Relaxed structures from a DFT study of interstitial B at the Σ7 (321)[-111] symmetric tilt grain boundary in CsCl-type NiAl

They can include metastable forms and reference structures, such as a clean host or a free molecule. Learned potentials proposed many of the starting structures, and made any amorphous part.

A bicrystal and its third vector (Al102BNi102), relaxed in r2SCAN:
205
Lattice="8.267 -6.1864 0.0061 6.6136 6.1864 -0.0052 0.0016 -0.0241 26.5554" pbc="T T T"
Ni 4.893 -1.061 0.633
Ni 9.858 -1.091 0.627
Al 2.425 -1.03 0.648
Al 7.38 -1.032 0.632
Al 12.345 -1.05 0.631
Ni 6.557 5.089 0.646
Al 7.416 -4.975 1.048
Al 4.093 1.237 1.099
Al 9.063 1.229 1.082
Ni 1.611 1.268 1.249
Ni 6.575 1.279 1.185
Ni 11.549 1.273 1.158
Al 4.007 -2.758 2.145
Ni 6.441 -2.804 2.052
Al 8.965 -2.766 2.13
Ni 11.405 -2.794 2.092
Ni 8.104 3.383 2.093
Al 5.664 3.419 2.156
Al 0.781 -0.524 2.822
Ni 3.279 -0.489 2.802
Al 5.74 -0.519 2.805
Ni 8.237 -0.487 2.78
Al 10.7 -0.511 2.796
Ni 13.196 -0.487 2.774
Ni 8.151 -4.53 3.525
Ni 4.844 1.653 3.539
Ni 9.811 1.661 3.529
Al 12.301 1.656 3.54
Al 2.38 1.656 3.578
Al 7.341 1.65 3.564
Al 7.352 -2.307 4.313
Al 12.312 -2.301 4.331
Al 9.012 3.88 4.34
Ni 4.897 -2.317 4.361
Ni 9.842 -2.303 4.363
Ni 6.545 3.869 4.382
Ni 1.586 -0.102 5.099
Al 4.061 -0.106 5.116
Ni 6.545 -0.109 5.081
Al 9.021 -0.09 5.1
Ni 11.5 -0.089 5.071
Al 13.978 -0.099 5.088
Ni 6.532 -4.074 5.848
Al 9.011 -4.084 5.861
Ni 3.226 2.109 5.872
Al 5.699 2.086 5.86
Ni 8.181 2.112 5.879
Al 10.661 2.107 5.869
Al 5.718 -1.87 6.645
Ni 8.213 -1.884 6.607
Al 10.686 -1.858 6.633
Ni 4.911 4.299 6.61
Ni 3.239 -1.876 6.655
Al 7.38 4.327 6.665
Al 12.29 0.346 7.342
Ni 8.13 -5.836 7.37
Al 2.37 0.339 7.372
Ni 4.845 0.32 7.42
Al 7.337 0.327 7.355
Ni 9.802 0.337 7.409
Ni 4.875 -3.593 8.213
Al 7.359 -3.627 8.151
Ni 9.852 -3.583 8.195
Al 4.056 2.544 8.152
Ni 6.519 2.546 8.164
Al 9.01 2.551 8.164
Ni 6.612 -1.444 8.924
Ni 11.571 -1.444 8.904
Al 5.748 4.773 8.939
Al 4.087 -1.407 8.992
Al 9.053 -1.414 8.975
Ni 8.253 4.766 9.015
Al 8.968 -5.412 9.59
Ni 8.092 0.743 9.615
Al 10.625 0.709 9.647
Ni 3.137 0.793 9.621
Ni 13.041 0.782 9.586
Al 5.669 0.704 9.667
Ni 4.921 3.006 10.42
Al 7.42 3.002 10.434
Ni 9.895 2.994 10.435
Ni 8.237 -3.158 10.451
Al 5.746 -3.055 10.524
Al 10.704 -3.073 10.522
Ni 6.725 5.166 11.264
Al 2.567 -1.049 11.443
Al 12.402 -1.019 11.364
Al 7.474 -1.029 11.457
Al 7.38 -4.989 11.726
Ni 1.59 1.192 11.737
Ni 11.522 1.243 11.74
Al 4.082 1.193 11.758
Al 9.047 1.181 11.762
Ni 6.564 1.252 11.778
Ni 5.097 -0.952 11.999
Ni 10.043 -0.977 11.972
Al 4.092 -2.975 12.804
Al 9.074 -2.98 12.81
Ni 11.605 -2.994 12.845
Ni 8.26 3.226 12.787
Al 5.779 3.322 12.753
Ni 6.632 -2.995 12.85
B 14.139 -0.597 13.01
Ni 8.328 -5.128 13.927
Al 12.47 0.949 13.887
Al 2.544 1.017 13.91
Al 7.509 1 13.904
Ni 10.009 0.996 13.905
Ni 5.028 1.079 13.905
Al 5.822 -1.261 14.4
Al 10.782 -1.293 14.423
Ni 3.34 -1.312 14.457
Ni 8.303 -1.317 14.484
Al 7.509 4.905 14.48
Ni 13.261 -1.357 14.611
Ni 8.451 2.75 15.337
Ni 6.78 -3.447 15.38
Ni 3.471 2.744 15.406
Al 5.92 2.708 15.439
Al 10.885 2.7 15.419
Al 9.222 -3.453 15.466
Ni 6.659 0.448 16.066
Ni 11.63 0.44 16.079
Ni 1.703 0.469 16.077
Al 4.192 0.47 16.087
Al 9.154 0.474 16.088
Al 14.114 0.496 16.153
Ni 5.069 -1.71 16.823
Al 2.582 -1.696 16.852
Al 7.537 -1.698 16.861
Ni 10.026 -1.696 16.861
Al 12.49 -1.707 16.929
Ni 6.722 4.482 16.856
Al 5.873 -3.92 17.637
Al 2.57 2.262 17.645
Al 7.537 2.261 17.614
Ni 9.994 2.275 17.646
Ni 8.342 -3.9 17.698
Ni 5.041 2.253 17.678
Ni 3.393 0.049 18.377
Al 5.867 0.044 18.39
Al 0.911 0.06 18.399
Ni 8.339 0.062 18.368
Al 10.822 0.063 18.403
Ni 13.295 0.068 18.414
Ni 6.697 -2.156 19.182
Ni 11.653 -2.151 19.202
Al 4.22 -2.148 19.171
Al 9.182 -2.128 19.181
Al 5.874 4.043 19.176
Ni 8.352 4.033 19.153
Ni 9.972 -4.341 19.937
Al 4.198 1.817 19.942
Ni 6.673 1.837 19.911
Al 9.164 1.825 19.937
Ni 11.639 1.835 19.928
Al 7.503 -4.364 19.972
Al 2.588 -0.388 20.665
Ni 5.081 -0.379 20.709
Al 7.551 -0.376 20.658
Ni 10.046 -0.365 20.724
Al 12.511 -0.379 20.685
Ni 6.743 5.81 20.695
Al 5.868 -2.593 21.467
Ni 8.354 -2.61 21.492
Al 10.828 -2.586 21.481
Ni 5.042 3.55 21.498
Al 7.529 3.597 21.454
Ni 10.005 3.552 21.503
Ni 3.313 1.398 22.203
Ni 8.272 1.398 22.221
Ni 6.622 -4.797 22.288
Al 9.128 -4.82 22.283
Al 5.83 1.366 22.274
Al 10.79 1.363 22.288
Ni 1.832 -0.795 22.934
Ni 6.796 -0.794 22.913
Ni 11.76 -0.811 22.932
Al 5.919 5.395 22.917
Al 4.257 -0.755 22.952
Al 9.22 -0.76 22.959
Ni 4.989 -3.056 23.732
Ni 9.947 -3.082 23.744
Ni 6.655 3.123 23.728
Al 7.466 -3.083 23.758
Al 4.181 3.027 23.801
Al 9.132 3.03 23.801
Ni 8.188 -5.222 24.748
Al 2.492 0.978 24.692
Al 7.407 0.982 24.737
Al 12.354 0.987 24.758
Al 10.807 -1.252 25.047
Ni 13.299 -1.262 25.039
Al 5.844 -1.237 25.047
Ni 3.355 -1.288 25.053
Ni 8.325 -1.289 25.059
Al 7.495 4.962 25.056
Ni 4.857 0.914 25.221
Ni 9.805 0.91 25.18
Ni 6.624 -3.269 26.083
Al 9.113 -3.35 26.06
Ni 3.273 2.914 26.111
Al 5.817 2.913 26.076
Ni 8.253 2.934 26.113
Al 10.789 2.904 26.075
